Relaxed crystal structures

Pb2SnO6 (P42/mnm), relaxed in r2SCAN:
{"group": "P4_2/mnm", "cell": {"a": 4.91, "c": 9.995}, "sites": [["Sn", "2a", 0, 0, 0], ["Pb", "4e", 0, 0, 0.3338], ["O", "4f", 0.2984, 0.2984, 0], ["O", "8j", 0.3109, 0.3109, 0.3398]]}

Bi2CdO6 (P321), relaxed in r2SCAN:
{"group": "P321", "cell": {"a": 9.337, "c": 4.971}, "sites": [["Cd", "3e", 0.6308, 0, 0], ["Bi", "1a", 0, 0, 0], ["Bi", "2d", "1/3", "2/3", 0.5054], ["Bi", "3f", 0.3018, 0, 0.5], ["O", "6g", 0.0978, 0.8841, 0.7616], ["O", "6g", 0.4742, 0.5919, 0.731], ["O", "6g", 0.2255, 0.7804, 0.2756]]}

NiGe2O6 (Pnnm), relaxed in r2SCAN:
{"group": "Pnnm", "cell": {"a": 13.02, "b": 4.372, "c": 2.872}, "sites": [["Ni", "2a", 0, 0, 0], ["Ge", "4g", 0.3356, -0.0054, 0], ["O", "4g", 0.0995, 0.3033, 0], ["O", "4g", 0.4348, 0.3127, 0], ["O", "4g", 0.7691, 0.3137, 0]]}

CoGe2O6 (P42/mnm), relaxed in r2SCAN:
{"group": "P4_2/mnm", "cell": {"a": 4.351, "c": 8.64}, "sites": [["Co", "2a", 0, 0, 0], ["Ge", "4e", 0, 0, 0.3326], ["O", "4f", 0.3024, 0.3024, 0], ["O", "8j", 0.307, 0.307, 0.3339]]}

Th2CmO6 (Immm), relaxed in r2SCAN:
{"group": "Immm", "cell": {"a": 3.923, "b": 11.739, "c": 5.536}, "sites": [["Cm", "2a", 0, 0, 0], ["Th", "4g", 0, 0.3346, 0], ["O", "4j", 0.5, 0, 0.2446], ["O", "8l", 0, 0.1644, 0.2475]]}

AgSb2O6 (C2/m), relaxed in r2SCAN:
{"group": "C2/m", "cell": {"a": 5.401, "b": 8.945, "c": 4.818, "beta": 96.64}, "sites": [["Ag", "2a", 0, 0, 0], ["Sb", "4h", 0, 0.3339, 0.5], ["O", "4i", 0.6075, 0, 0.2745], ["O", "8j", 0.1626, 0.1818, 0.276]]}

Tl2TeO6 (P321), relaxed in r2SCAN:
{"group": "P321", "cell": {"a": 9.14, "c": 5.019}, "sites": [["Tl", "3e", 0.6235, 0, 0], ["Tl", "3f", 0.2863, 0, 0.5], ["Te", "1a", 0, 0, 0], ["Te", "2d", "1/3", "2/3", 0.5101], ["O", "6g", 0.0795, 0.8796, 0.7841], ["O", "6g", 0.4617, 0.5966, 0.7305], ["O", "6g", 0.2219, 0.7563, 0.2914]]}

Bi2MgO6 (Pbcn), relaxed in r2SCAN:
{"group": "Pbcn", "cell": {"a": 14.614, "b": 5.798, "c": 5.306}, "sites": [["Mg", "4c", 0, 0.1554, 0.25], ["Bi", "8d", 0.1566, 0.3158, 0.7489], ["O", "8d", 0.0764, 0.0947, 0.5674], ["O", "8d", 0.0901, 0.3924, 0.0846], ["O", "8d", 0.2437, 0.4015, 0.4255]]}
